Relaxed structures from a DFT study of these cases:
- (cyclopentadienyl)tris(dimethylamido)hafnium adsorbed on amorphous SiO2 with 4.1 Si-CH3 per nm²
- the reaction HfCp(NMe2)3 → Hf(C5H5)(NMe2)2* + NMe2* (opening one of the surface's Si-O bonds; HfCp(NMe2)3 = (cyclopentadienyl)tris(dimethylamido)hafnium) on amorphous SiO2 with 4.1 Si-CH3 per nm²

They can include metastable forms and reference structures, such as a clean host or a free molecule. Learned potentials proposed many of the starting structures, and made any amorphous part.

A slab (C17H47HfN3O54Si29), relaxed in r2SCAN+rVV10 with the first 34 atoms held:
151
Lattice="12.0481 0 0 -0.1842 12.0409 0 0 0 32.5" pbc="T T F"
H 6.495 8.504 6
H 1.397 2.37 6.221
H 5.891 4.253 6.189
H 11.44 11.547 6.236
O 0.269 11.59 6.618
O 0.771 2.226 6.933
O 8.161 3.645 7.092
H 10.634 4.226 7.212
Si 6.606 3.958 7.436
Si 6.571 8.685 7.449
Si 0.771 0.764 7.654
O 7.192 10.182 7.744
H 2.94 4.14 7.884
Si 9.444 3.98 8.027
O 5.941 2.668 8.148
O 7.549 7.546 8.092
O 5.076 8.57 8.086
O 2.237 0.405 8.21
O 6.488 5.182 8.481
O 9.145 0.083 8.704
O 11.695 0.874 8.784
O 9.067 5.368 8.81
O 3.884 10.753 8.875
O 9.703 2.679 8.951
Si 7.654 6.183 8.968
Si 7.948 10.878 9
Si 3.326 0.06 9.346
Si 10.2 1.178 9.301
Si 4.285 9.267 9.312
O 8.806 9.659 9.647
O 2.968 8.441 9.835
O 6.863 11.426 10.101
O 5.329 9.28 10.562
O 2.308 11.819 10.685
Si 2.995 4.305 9.336
O 2.988 5.9 9.477
O 4.468 1.165 9.659
Si 5.355 2.519 9.666
O 4.364 3.745 9.985
O 1.778 3.631 10.175
O 7.333 6.455 10.528
Si 2.851 7.03 10.593
O 6.513 2.626 10.811
O 10.332 1.086 10.901
Si 9.228 9.487 11.203
O 1.422 6.816 11.337
O 10.707 10.048 11.44
O 11.711 3.267 11.59
O 4.149 7.027 11.58
Si 1.282 3.338 11.693
O 9.047 7.976 11.715
Si 7.107 11.455 11.709
O 9.017 3.142 11.818
Si 10.438 2.331 11.936
Si 4.985 8.395 11.915
Si 7.57 2.411 12.024
Si 7.71 7.088 11.963
Si 2.028 0.32 12.133
O 7.917 0.842 12.066
O 8.209 10.359 12.092
O 1.982 1.955 12.217
O 0.34 11.861 12.36
O 6.427 7.956 12.512
O 1.656 4.597 12.686
O 5.884 11.209 12.737
Si 1.171 6.159 12.805
Si 11.455 10.616 12.754
O 3.973 9.242 12.852
O 8.076 5.991 13.07
O 0.334 9.369 13.204
O 2.8 11.66 13.245
O 10.723 1.771 13.41
O 11.72 6.21 13.438
O 7.046 2.732 13.531
O 1.953 7.207 13.795
Si 3.384 10.303 13.931
O 10.405 11.198 13.862
H 10.398 4.311 14.177
H 8.922 3.44 14.305
Si 1.164 8.554 14.329
Si 6.001 11.186 14.395
Si 10.304 0.654 14.509
Si 8.574 5.841 14.625
H 7.116 9.075 14.682
H 8.322 10.349 14.718
O 8.738 0.967 14.843
C 9.479 4.239 14.759
O 6.191 0.675 14.903
Si 7.333 1.815 14.889
O 2.274 9.581 14.871
O 4.571 10.656 14.944
Si 11.331 6.646 15.002
O 9.738 6.95 15.01
C 7.318 10.086 15.039
O 0.066 8.038 15.393
H 6.307 5.418 15.464
H 6.722 7.127 15.569
C 7.108 6.116 15.714
H 0.332 0.728 15.809
H 9.742 3.967 15.779
H -0.032 4.382 15.827
C 11.313 0.821 16.029
H 3.95 0.891 15.962
H 7.279 10.079 16.131
H 2.955 3.36 16.19
C -0.065 5.4 16.212
C 7.094 2.761 16.443
H 11.158 1.79 16.507
H 6.092 3.199 16.457
H 0.955 5.697 16.467
H 7.812 3.549 16.64
C 3.202 1.206 16.675
H 11.059 0.044 16.753
C 2.676 2.51 16.797
H 7.35 6.001 16.772
H 11.404 5.399 17.138
H 7.124 2.049 17.274
H 5.083 11.639 17.3
H 4.632 5.616 17.481
C 2.592 0.395 17.664
H 2.605 11.386 17.829
H 6.758 11.831 17.83
C 1.747 2.514 17.864
H 3.026 5.001 17.92
H 1.185 3.366 18.22
C 5.721 11.689 18.178
C 4.031 5.188 18.298
C 1.691 1.202 18.399
H 6.601 4.714 18.684
H 5.693 10.708 18.679
N 4.619 3.98 18.83
Hf 3.942 2.057 18.987
N 5.497 0.706 19.077
H 3.953 5.965 19.074
H 1.072 0.879 19.223
C 5.913 4.272 19.419
H 6.389 3.367 19.804
H 7.411 0.96 19.964
C 6.372 0.712 20.238
H 5.823 4.985 20.253
H 6.213 11.762 20.718
H 6.034 1.433 20.984
N 3.443 2.095 20.965
H 3.203 12.035 21.028
H 3.386 4.165 21.26
C 3.126 0.857 21.647
C 3.12 3.244 21.78
H 2.055 0.782 21.897
H 2.047 3.287 22.027
H 3.684 0.766 22.591
H 3.665 3.22 22.737

A slab (C17H47HfN3O54Si29), relaxed in r2SCAN+rVV10 with the first 34 atoms held:
151
Lattice="12.0481 0 0 -0.1842 12.0409 0 0 0 32.5" pbc="T T F"
H 6.495 8.504 6
H 1.397 2.37 6.221
H 5.891 4.253 6.189
H 11.44 11.547 6.236
O 0.269 11.59 6.618
O 0.771 2.226 6.933
O 8.161 3.645 7.092
H 10.634 4.226 7.212
Si 6.606 3.958 7.436
Si 6.571 8.685 7.449
Si 0.771 0.764 7.654
O 7.192 10.182 7.744
H 2.94 4.14 7.884
Si 9.444 3.98 8.027
O 5.941 2.668 8.148
O 7.549 7.546 8.092
O 5.076 8.57 8.086
O 2.237 0.405 8.21
O 6.488 5.182 8.481
O 9.145 0.083 8.704
O 11.695 0.874 8.784
O 9.067 5.368 8.81
O 3.884 10.753 8.875
O 9.703 2.679 8.951
Si 7.654 6.183 8.968
Si 7.948 10.878 9
Si 3.326 0.06 9.346
Si 10.2 1.178 9.301
Si 4.285 9.267 9.312
O 8.806 9.659 9.647
O 2.968 8.441 9.835
O 6.863 11.426 10.101
O 5.329 9.28 10.562
O 2.308 11.819 10.685
Si 2.996 4.308 9.336
O 2.981 5.902 9.486
O 4.467 1.166 9.659
Si 5.356 2.519 9.667
O 4.366 3.747 9.984
O 1.778 3.634 10.174
O 7.322 6.461 10.523
Si 2.846 7.033 10.601
O 6.511 2.622 10.817
O 10.337 1.089 10.901
Si 9.227 9.483 11.202
O 1.424 6.82 11.359
O 10.708 10.042 11.437
O 11.709 3.279 11.584
O 4.147 7.03 11.585
Si 1.281 3.345 11.691
O 9.041 7.971 11.713
Si 7.109 11.452 11.71
O 9.016 3.14 11.821
Si 10.442 2.337 11.933
Si 4.98 8.4 11.916
Si 7.571 2.404 12.028
Si 7.698 7.091 11.958
Si 2.031 0.324 12.131
O 7.927 0.837 12.061
O 8.211 10.356 12.092
O 1.977 1.958 12.212
O 0.345 11.859 12.355
O 6.423 7.966 12.514
O 1.659 4.596 12.691
Si 11.466 10.609 12.744
O 5.892 11.211 12.745
Si 1.18 6.158 12.829
O 3.963 9.253 12.841
O 8.045 5.981 13.056
O 0.352 9.362 13.182
O 2.804 11.676 13.249
O 10.744 1.774 13.404
O 7.053 2.712 13.541
O 11.736 6.198 13.481
O 1.963 7.209 13.816
Si 3.389 10.314 13.927
O 10.427 11.193 13.862
H 10.412 4.329 14.197
H 8.905 3.497 14.254
Si 1.172 8.561 14.326
Si 6.014 11.172 14.405
Si 10.33 0.653 14.499
Si 8.565 5.868 14.607
H 4.216 2.878 14.704
C 9.473 4.266 14.748
H 7.125 9.049 14.708
H 8.33 10.325 14.706
O 8.771 0.964 14.844
O 6.233 0.648 14.936
Si 7.357 1.8 14.901
H 2.493 2.587 14.945
O 9.701 7.023 14.934
O 2.273 9.597 14.866
O 4.579 10.648 14.94
Si 11.288 6.694 15.011
C 7.33 10.066 15.043
C 3.474 2.541 15.445
O 0.058 8.07 15.385
H 6.359 5.361 15.538
H 6.665 7.097 15.549
H 4.12 5.135 15.645
H 3.699 1.503 15.689
H 2.376 4.902 15.693
C 7.12 6.12 15.725
H 0.376 0.799 15.752
H 9.69 3.958 15.767
H -0.063 4.491 15.94
C 11.362 0.831 16.01
H 7.306 10.079 16.136
C 3.299 4.76 16.274
C 11.779 5.488 16.329
H 11.158 1.779 16.51
C 7.131 2.734 16.46
H 6.079 3.029 16.543
N 3.501 3.373 16.636
H 7.75 3.611 16.603
H 11.164 0.024 16.719
H 0.635 5.855 16.815
H 7.406 6.067 16.778
H 3.257 11.194 16.991
H 11.008 5.4 17.097
H 3.246 5.403 17.158
H 7.321 2.04 17.283
H 2.094 0.198 17.442
H 0.414 3.192 17.793
H 5.477 11.66 17.772
C 2.822 11.769 17.817
H 5.579 4.959 17.982
N 3.945 0.721 18.304
Hf 3.47 2.682 18.561
H 2.532 11.052 18.602
C 5.208 0.103 18.651
C 0.962 3.141 18.72
H 5.912 0.847 19.026
H 6.962 4.467 18.969
C 5.877 4.656 18.986
H 1.616 5.252 19.021
H 0.833 0.989 19.27
N 5.143 3.485 19.404
C 1.606 4.228 19.362
H 4.901 11.366 19.421
C 1.19 1.983 19.492
H 5.709 5.508 19.665
C 2.222 3.738 20.537
C 1.97 2.352 20.617
C 5.518 3.076 20.741
H 6.58 2.791 20.788
H 4.938 2.205 21.064
H 2.799 4.321 21.239
H 2.315 1.684 21.392
H 5.362 3.876 21.482

A slab (C17H47HfN3O54Si29), relaxed in r2SCAN+rVV10 with the first 34 atoms held:
151
Lattice="12.0481 0 0 -0.1842 12.0409 0 0 0 32.5" pbc="T T F"
H 6.495 8.504 6
H 1.397 2.37 6.221
H 5.891 4.253 6.189
H 11.44 11.547 6.236
O 0.269 11.59 6.618
O 0.771 2.226 6.933
O 8.161 3.645 7.092
H 10.634 4.226 7.212
Si 6.606 3.958 7.436
Si 6.571 8.685 7.449
Si 0.771 0.764 7.654
O 7.192 10.182 7.744
H 2.94 4.14 7.884
Si 9.444 3.98 8.027
O 5.941 2.668 8.148
O 7.549 7.546 8.092
O 5.076 8.57 8.086
O 2.237 0.405 8.21
O 6.488 5.182 8.481
O 9.145 0.083 8.704
O 11.695 0.874 8.784
O 9.067 5.368 8.81
O 3.884 10.753 8.875
O 9.703 2.679 8.951
Si 7.654 6.183 8.968
Si 7.948 10.878 9
Si 3.326 0.06 9.346
Si 10.2 1.178 9.301
Si 4.285 9.267 9.312
O 8.806 9.659 9.647
O 2.968 8.441 9.835
O 6.863 11.426 10.101
O 5.329 9.28 10.562
O 2.308 11.819 10.685
Si 2.994 4.304 9.335
O 2.984 5.898 9.482
O 4.469 1.165 9.66
Si 5.355 2.52 9.666
O 4.364 3.745 9.986
O 1.776 3.622 10.167
O 7.333 6.455 10.528
Si 2.85 7.031 10.595
O 6.516 2.631 10.807
O 10.332 1.084 10.902
Si 9.228 9.487 11.202
O 1.423 6.821 11.342
O 10.711 10.04 11.435
O 11.712 3.266 11.591
O 4.15 7.028 11.58
Si 1.283 3.335 11.687
O 9.045 7.977 11.717
Si 7.105 11.456 11.71
O 9.021 3.14 11.822
Si 10.442 2.329 11.938
Si 4.985 8.397 11.916
Si 7.569 2.416 12.022
Si 7.708 7.088 11.964
Si 2.027 0.317 12.132
O 7.91 0.846 12.068
O 8.213 10.364 12.091
O 1.979 1.952 12.215
O 0.341 11.853 12.364
O 6.427 7.958 12.514
O 1.666 4.595 12.673
O 5.885 11.205 12.739
Si 1.181 6.156 12.808
Si 11.455 10.606 12.751
O 3.973 9.245 12.853
O 8.072 5.992 13.073
O 0.33 9.358 13.208
O 2.799 11.661 13.245
O 10.735 1.765 13.411
O 7.045 2.748 13.527
O 11.736 6.194 13.454
O 1.964 7.205 13.797
Si 3.388 10.306 13.933
O 10.397 11.189 13.851
H 10.412 4.303 14.194
H 8.921 3.452 14.293
Si 1.171 8.55 14.33
Si 5.995 11.199 14.4
Si 10.296 0.644 14.499
Si 8.587 5.848 14.622
H 7.095 9.088 14.744
H 8.314 10.348 14.704
O 8.735 0.976 14.829
C 9.483 4.241 14.761
O 6.187 0.691 14.89
Si 7.33 1.825 14.882
H 4.343 4.014 14.894
O 2.273 9.585 14.868
O 4.569 10.663 14.948
Si 11.339 6.644 15.012
O 9.749 6.962 14.996
H 3.365 1.74 15.081
C 7.316 10.11 15.057
H 2.742 4.687 15.165
H 1.806 2.56 15.273
O 0.082 8.032 15.401
H 6.354 5.401 15.533
H 6.731 7.123 15.582
C 3.642 4.328 15.685
C 7.144 6.124 15.739
C 2.681 2.178 15.824
H 9.725 3.96 15.785
H 0.276 0.488 15.864
H -0.058 4.384 15.877
C 11.287 0.781 16.036
H 7.302 10.144 16.149
H 4.081 5.174 16.212
C 11.949 5.406 16.25
H 11.285 1.803 16.419
H 2.333 1.379 16.484
C 7.098 2.752 16.45
H 6.052 3.07 16.509
H 0.912 5.692 16.546
N 3.322 3.241 16.585
H 7.738 3.613 16.61
H 10.881 0.128 16.812
H 7.433 6.044 16.789
H 4.285 0.507 17.041
H 11.331 5.414 17.152
H 7.252 2.047 17.272
H 5.886 0.048 17.601
C 4.858 0.257 17.934
H 5.479 5.446 17.898
H 2.884 6.004 18.316
H 4.27 11.36 18.344
H 0.74 3.709 18.395
H 11.838 2.225 18.543
Hf 3.595 2.921 18.602
C 4.888 5.124 18.741
N 4.831 1.325 18.918
C 0.589 2.818 19.012
C 3.52 5.419 18.964
N 1.815 2.058 19.126
H 0.858 0.193 19.373
H 6.747 0.871 19.691
C 5.345 4.33 19.814
C 1.602 0.836 19.87
H 6.341 3.926 19.921
H 2.533 0.275 19.954
C 5.702 0.99 20.022
H 0.209 3.147 19.994
C 3.133 4.804 20.176
H 5.409 0.035 20.484
H 2.15 4.833 20.62
C 4.261 4.125 20.7
H 5.679 1.753 20.799
H 1.226 1.032 20.887
H 4.279 3.548 21.613

A slab (C17H47HfN3O54Si29), relaxed in r2SCAN+rVV10 with the first 34 atoms held:
151
Lattice="12.0481 0 0 -0.1842 12.0409 0 0 0 32.5" pbc="T T F"
H 6.495 8.504 6
H 1.397 2.37 6.221
H 5.891 4.253 6.189
H 11.44 11.547 6.236
O 0.269 11.59 6.618
O 0.771 2.226 6.933
O 8.161 3.645 7.092
H 10.634 4.226 7.212
Si 6.606 3.958 7.436
Si 6.571 8.685 7.449
Si 0.771 0.764 7.654
O 7.192 10.182 7.744
H 2.94 4.14 7.884
Si 9.444 3.98 8.027
O 5.941 2.668 8.148
O 7.549 7.546 8.092
O 5.076 8.57 8.086
O 2.237 0.405 8.21
O 6.488 5.182 8.481
O 9.145 0.083 8.704
O 11.695 0.874 8.784
O 9.067 5.368 8.81
O 3.884 10.753 8.875
O 9.703 2.679 8.951
Si 7.654 6.183 8.968
Si 7.948 10.878 9
Si 3.326 0.06 9.346
Si 10.2 1.178 9.301
Si 4.285 9.267 9.312
O 8.806 9.659 9.647
O 2.968 8.441 9.835
O 6.863 11.426 10.101
O 5.329 9.28 10.562
O 2.308 11.819 10.685
Si 2.994 4.303 9.335
O 2.983 5.896 9.484
O 4.469 1.165 9.659
Si 5.355 2.519 9.666
O 4.364 3.745 9.986
O 1.776 3.618 10.162
O 7.329 6.456 10.526
Si 2.849 7.032 10.595
O 6.513 2.627 10.813
O 10.331 1.083 10.901
Si 9.225 9.485 11.203
O 1.42 6.829 11.339
O 10.706 10.043 11.435
O 11.709 3.265 11.584
O 4.147 7.03 11.583
Si 1.28 3.337 11.681
O 9.043 7.974 11.716
Si 7.104 11.454 11.711
O 9.017 3.139 11.823
Si 10.44 2.328 11.935
Si 4.983 8.397 11.917
Si 7.569 2.409 12.025
Si 7.706 7.086 11.962
Si 2.027 0.32 12.131
O 7.917 0.841 12.064
O 8.206 10.358 12.093
O 1.978 1.956 12.217
O 0.338 11.861 12.353
O 6.425 7.957 12.514
O 1.659 4.6 12.663
Si 11.463 10.608 12.743
O 5.886 11.216 12.747
Si 1.171 6.159 12.803
O 3.974 9.248 12.854
O 8.069 5.982 13.062
O 0.351 9.365 13.182
O 2.792 11.663 13.25
O 10.735 1.763 13.406
O 11.722 6.206 13.433
O 7.047 2.725 13.535
O 1.956 7.2 13.8
Si 3.382 10.307 13.935
O 10.416 11.185 13.859
H 10.41 4.303 14.161
H 8.934 3.429 14.294
Si 1.165 8.55 14.32
Si 5.994 11.188 14.408
Si 10.313 0.642 14.499
Si 8.583 5.829 14.612
C 9.492 4.23 14.744
H 7.089 9.066 14.73
H 8.31 10.326 14.708
O 8.749 0.957 14.833
O 6.205 0.671 14.928
Si 7.346 1.807 14.888
O 2.269 9.579 14.869
H 2.469 3.578 14.954
H 4.23 3.651 14.982
Si 11.331 6.643 14.998
O 9.735 6.947 14.993
O 4.563 10.661 14.951
C 7.309 10.084 15.054
O 0.052 8.049 15.374
C 3.324 3.962 15.529
H 3.274 5.053 15.514
H 6.336 5.367 15.495
H 6.709 7.088 15.543
C 7.123 6.091 15.712
H 0.333 0.701 15.803
H 9.757 3.964 15.765
H -0.065 4.384 15.842
C 11.317 0.813 16.025
H 7.292 10.107 16.146
C -0.072 5.408 16.212
H 2.544 1.574 16.321
H 4.302 1.623 16.448
H 3.705 7.598 16.435
H 11.166 1.792 16.484
C 7.141 2.742 16.458
H 6.123 3.136 16.523
H 0.957 5.677 16.467
H 7.838 3.557 16.625
H 11.049 0.049 16.758
H 7.39 6.019 16.768
C 3.376 2.008 16.897
N 3.308 3.458 16.887
H 11.409 5.428 17.146
H 4.832 6.436 17.138
H 7.26 2.022 17.272
C 4.024 7.132 17.379
H 1.496 7.929 17.573
H 0.885 2.654 17.801
H 3.3 1.613 17.915
N 2.929 6.443 18.03
H 4.447 7.931 18.01
C 1.886 7.365 18.43
H 6.372 4.717 18.468
H 11.52 3.36 18.603
Hf 3.194 4.516 18.627
C 0.495 2.983 18.763
H 1.052 6.824 18.881
H 5.418 2.282 19.055
C 5.663 4.489 19.25
H 2.256 8.102 19.161
N 1.347 4.004 19.335
H 0.408 2.102 19.42
C 5.16 3.2 19.561
C 5.072 5.415 20.137
H 5.243 6.481 20.149
H 11.836 4.845 20.477
C 4.256 3.334 20.637
C 0.814 4.466 20.598
C 4.199 4.704 20.991
H 1.412 5.285 21.004
H 3.695 2.536 21.101
H 0.775 3.666 21.355
H 3.603 5.129 21.784

A slab (C17H47HfN3O54Si29), relaxed in r2SCAN+rVV10 with the first 34 atoms held:
151
Lattice="12.0481 0 0 -0.1842 12.0409 0 0 0 32.5" pbc="T T F"
H 6.495 8.504 6
H 1.397 2.37 6.221
H 5.891 4.253 6.189
H 11.44 11.547 6.236
O 0.269 11.59 6.618
O 0.771 2.226 6.933
O 8.161 3.645 7.092
H 10.634 4.226 7.212
Si 6.606 3.958 7.436
Si 6.571 8.685 7.449
Si 0.771 0.764 7.654
O 7.192 10.182 7.744
H 2.94 4.14 7.884
Si 9.444 3.98 8.027
O 5.941 2.668 8.148
O 7.549 7.546 8.092
O 5.076 8.57 8.086
O 2.237 0.405 8.21
O 6.488 5.182 8.481
O 9.145 0.083 8.704
O 11.695 0.874 8.784
O 9.067 5.368 8.81
O 3.884 10.753 8.875
O 9.703 2.679 8.951
Si 7.654 6.183 8.968
Si 7.948 10.878 9
Si 3.326 0.06 9.346
Si 10.2 1.178 9.301
Si 4.285 9.267 9.312
O 8.806 9.659 9.647
O 2.968 8.441 9.835
O 6.863 11.426 10.101
O 5.329 9.28 10.562
O 2.308 11.819 10.685
Si 2.996 4.303 9.335
O 2.988 5.897 9.482
O 4.469 1.164 9.659
Si 5.355 2.518 9.665
O 4.365 3.744 9.986
O 1.777 3.622 10.164
O 7.334 6.455 10.528
Si 2.852 7.031 10.594
O 6.515 2.623 10.809
O 10.338 1.086 10.901
Si 9.222 9.488 11.204
O 1.424 6.822 11.339
O 10.699 10.057 11.44
O 11.71 3.274 11.586
O 4.149 7.029 11.583
Si 1.282 3.337 11.683
O 9.048 7.976 11.715
Si 7.103 11.456 11.712
O 9.018 3.141 11.815
Si 10.441 2.334 11.932
Si 4.987 8.397 11.917
Si 7.572 2.408 12.02
Si 7.712 7.086 11.965
Si 2.029 0.318 12.132
O 7.925 0.841 12.061
O 8.198 10.353 12.094
O 1.972 1.953 12.214
O 0.347 11.845 12.372
O 6.428 7.954 12.515
O 1.669 4.596 12.669
O 5.884 11.226 12.748
Si 1.184 6.156 12.805
Si 11.45 10.608 12.758
O 3.98 9.245 12.858
O 8.081 5.992 13.072
O 0.302 9.342 13.209
O 2.808 11.669 13.241
O 10.736 1.769 13.404
O 11.738 6.194 13.447
O 7.048 2.73 13.527
O 1.966 7.208 13.794
Si 3.386 10.313 13.931
O 10.406 11.197 13.869
H 10.414 4.298 14.144
H 8.931 3.436 14.263
Si 1.163 8.548 14.325
Si 5.99 11.202 14.411
Si 10.311 0.658 14.505
Si 8.592 5.825 14.622
C 9.497 4.223 14.727
H 7.082 9.08 14.736
H 8.308 10.338 14.719
O 8.749 0.974 14.842
O 6.199 0.686 14.927
Si 7.341 1.822 14.889
O 2.257 9.595 14.85
H 4.345 3.983 15.012
Si 11.346 6.624 15.01
O 9.755 6.935 15.012
O 4.563 10.665 14.95
C 7.305 10.098 15.06
H 2.624 4.294 15.183
H 3.77 5.64 15.266
H 6.305 5.448 15.436
O 0.089 8.012 15.407
C 3.613 4.602 15.557
H 6.81 7.126 15.625
H 9.758 3.933 15.743
C 7.14 6.089 15.724
H 0.347 0.711 15.782
H 11.943 4.345 15.851
H 4.392 7.607 15.877
C 11.336 0.831 16.021
C -0.072 5.369 16.22
H 7.278 10.124 16.152
C 7.138 2.765 16.45
H 0.972 5.6 16.448
H 11.201 1.811 16.484
H 6.176 3.283 16.476
H 7.914 3.489 16.676
H 11.074 0.069 16.757
H 4.052 2.325 16.828
H 7.358 5.908 16.779
H 2.353 2.798 16.939
C 4.195 7.738 16.93
N 3.708 4.421 16.993
H 1.981 7.486 17.06
H 11.419 5.414 17.16
H 7.123 2.022 17.251
C 3.364 3.04 17.306
C 2.924 7.672 17.551
H 6.214 8.127 17.767
C 5.151 8.028 17.925
H 3.376 2.862 18.382
Hf 4.188 5.734 18.523
H 1.38 4.823 18.708
C 3.097 7.933 18.931
H 7.179 3.549 19.141
H 5.435 3.278 19.228
C 4.476 8.146 19.164
H 8.073 5.795 19.268
N 6.016 5.309 19.35
C 6.25 3.898 19.612
H 6.996 7.144 19.665
H 2.316 7.948 19.677
C 1.615 4.734 19.772
C 7.151 6.076 19.804
N 3.029 4.939 20.003
H 1.299 3.73 20.094
H 4.931 8.346 20.122
H 0.994 5.461 20.32
H 6.336 3.701 20.691
H 7.349 5.902 20.873
C 3.353 4.822 21.407
H 4.418 4.989 21.569
H 3.098 3.822 21.792
H 2.797 5.55 22.02

A slab (C17H47HfN3O54Si29), relaxed in r2SCAN+rVV10 with the first 34 atoms held:
151
Lattice="12.0481 0 0 -0.1842 12.0409 0 0 0 32.5" pbc="T T F"
H 6.495 8.504 6
H 1.397 2.37 6.221
H 5.891 4.253 6.189
H 11.44 11.547 6.236
O 0.269 11.59 6.618
O 0.771 2.226 6.933
O 8.161 3.645 7.092
H 10.634 4.226 7.212
Si 6.606 3.958 7.436
Si 6.571 8.685 7.449
Si 0.771 0.764 7.654
O 7.192 10.182 7.744
H 2.94 4.14 7.884
Si 9.444 3.98 8.027
O 5.941 2.668 8.148
O 7.549 7.546 8.092
O 5.076 8.57 8.086
O 2.237 0.405 8.21
O 6.488 5.182 8.481
O 9.145 0.083 8.704
O 11.695 0.874 8.784
O 9.067 5.368 8.81
O 3.884 10.753 8.875
O 9.703 2.679 8.951
Si 7.654 6.183 8.968
Si 7.948 10.878 9
Si 3.326 0.06 9.346
Si 10.2 1.178 9.301
Si 4.285 9.267 9.312
O 8.806 9.659 9.647
O 2.968 8.441 9.835
O 6.863 11.426 10.101
O 5.329 9.28 10.562
O 2.308 11.819 10.685
Si 2.997 4.309 9.337
O 2.98 5.903 9.488
O 4.467 1.167 9.659
Si 5.356 2.519 9.668
O 4.367 3.748 9.984
O 1.78 3.636 10.175
O 7.321 6.461 10.522
Si 2.846 7.034 10.603
O 6.512 2.621 10.818
O 10.337 1.089 10.901
Si 9.227 9.482 11.202
O 1.425 6.821 11.364
O 10.708 10.04 11.436
O 11.709 3.281 11.579
O 4.147 7.032 11.587
Si 1.279 3.346 11.691
O 9.042 7.97 11.712
Si 7.11 11.451 11.71
O 9.017 3.139 11.824
Si 10.444 2.338 11.932
Si 4.98 8.402 11.917
Si 7.571 2.402 12.029
Si 7.698 7.09 11.957
Si 2.03 0.326 12.13
O 7.928 0.835 12.061
O 8.212 10.355 12.093
O 1.976 1.959 12.21
O 0.344 11.861 12.351
O 6.423 7.967 12.513
O 1.654 4.596 12.695
Si 11.469 10.609 12.742
O 5.892 11.208 12.745
Si 1.175 6.159 12.833
O 3.965 9.254 12.845
O 8.041 5.981 13.057
O 0.359 9.364 13.175
O 2.803 11.675 13.247
O 10.755 1.777 13.403
O 7.054 2.708 13.541
O 11.73 6.203 13.483
O 1.959 7.207 13.824
Si 3.389 10.316 13.929
O 10.431 11.193 13.861
H 10.405 4.336 14.205
H 8.898 3.504 14.254
Si 1.171 8.565 14.326
Si 6.018 11.167 14.406
Si 10.344 0.656 14.498
Si 8.555 5.873 14.61
H 4.143 2.569 14.704
H 7.139 9.042 14.678
H 8.333 10.328 14.721
O 8.787 0.972 14.846
C 9.465 4.272 14.753
O 6.253 0.639 14.94
Si 7.369 1.799 14.901
O 9.69 7.03 14.934
O 2.272 9.599 14.868
O 4.577 10.654 14.943
H 2.425 2.273 14.977
Si 11.278 6.706 15.01
C 7.33 10.053 15.038
O 0.048 8.082 15.381
C 3.416 2.227 15.458
H 6.331 5.381 15.512
H 6.66 7.112 15.545
H 3.649 1.188 15.694
H 2.289 4.551 15.728
H 4.025 4.859 15.715
C 7.1 6.128 15.718
H 0.393 0.725 15.765
H 9.678 3.96 15.773
C 11.379 0.819 16.009
H 11.942 4.502 15.954
H 7.292 10.043 16.13
C 3.209 4.433 16.32
C 11.766 5.507 16.335
H 11.225 1.785 16.495
C 7.133 2.739 16.454
H 6.066 2.965 16.559
H 7.698 3.656 16.565
H 11.13 0.034 16.727
N 3.458 3.048 16.652
H 0.637 5.859 16.805
H 7.368 6.062 16.774
H 11.002 5.446 17.113
H 3.114 5.052 17.219
H 3.378 10.736 17.247
H 7.39 2.075 17.284
H 5.604 11.526 17.66
H 0.569 3.468 17.831
H 1.98 11.628 17.841
H 5.428 4.814 18.017
C 2.993 11.315 18.095
N 4.031 0.415 18.37
H 0.594 0.917 18.646
Hf 3.473 2.364 18.577
C 5.215 12.01 18.568
C 1.03 3.094 18.731
H 6.05 0.81 18.808
H 6.853 4.384 18.971
C 5.758 4.496 19.008
H 2.933 10.633 18.959
C 1.057 1.747 19.155
N 5.113 3.264 19.394
H 5.285 11.275 19.385
H 1.912 4.931 19.637
C 1.743 3.864 19.678
H 5.542 5.312 19.717
C 1.78 1.684 20.372
H 6.64 2.61 20.699
C 5.56 2.822 20.698
C 2.202 2.991 20.695
H 1.982 0.788 20.941
H 5.052 1.899 20.996
H 5.375 3.575 21.481
H 2.783 3.278 21.559
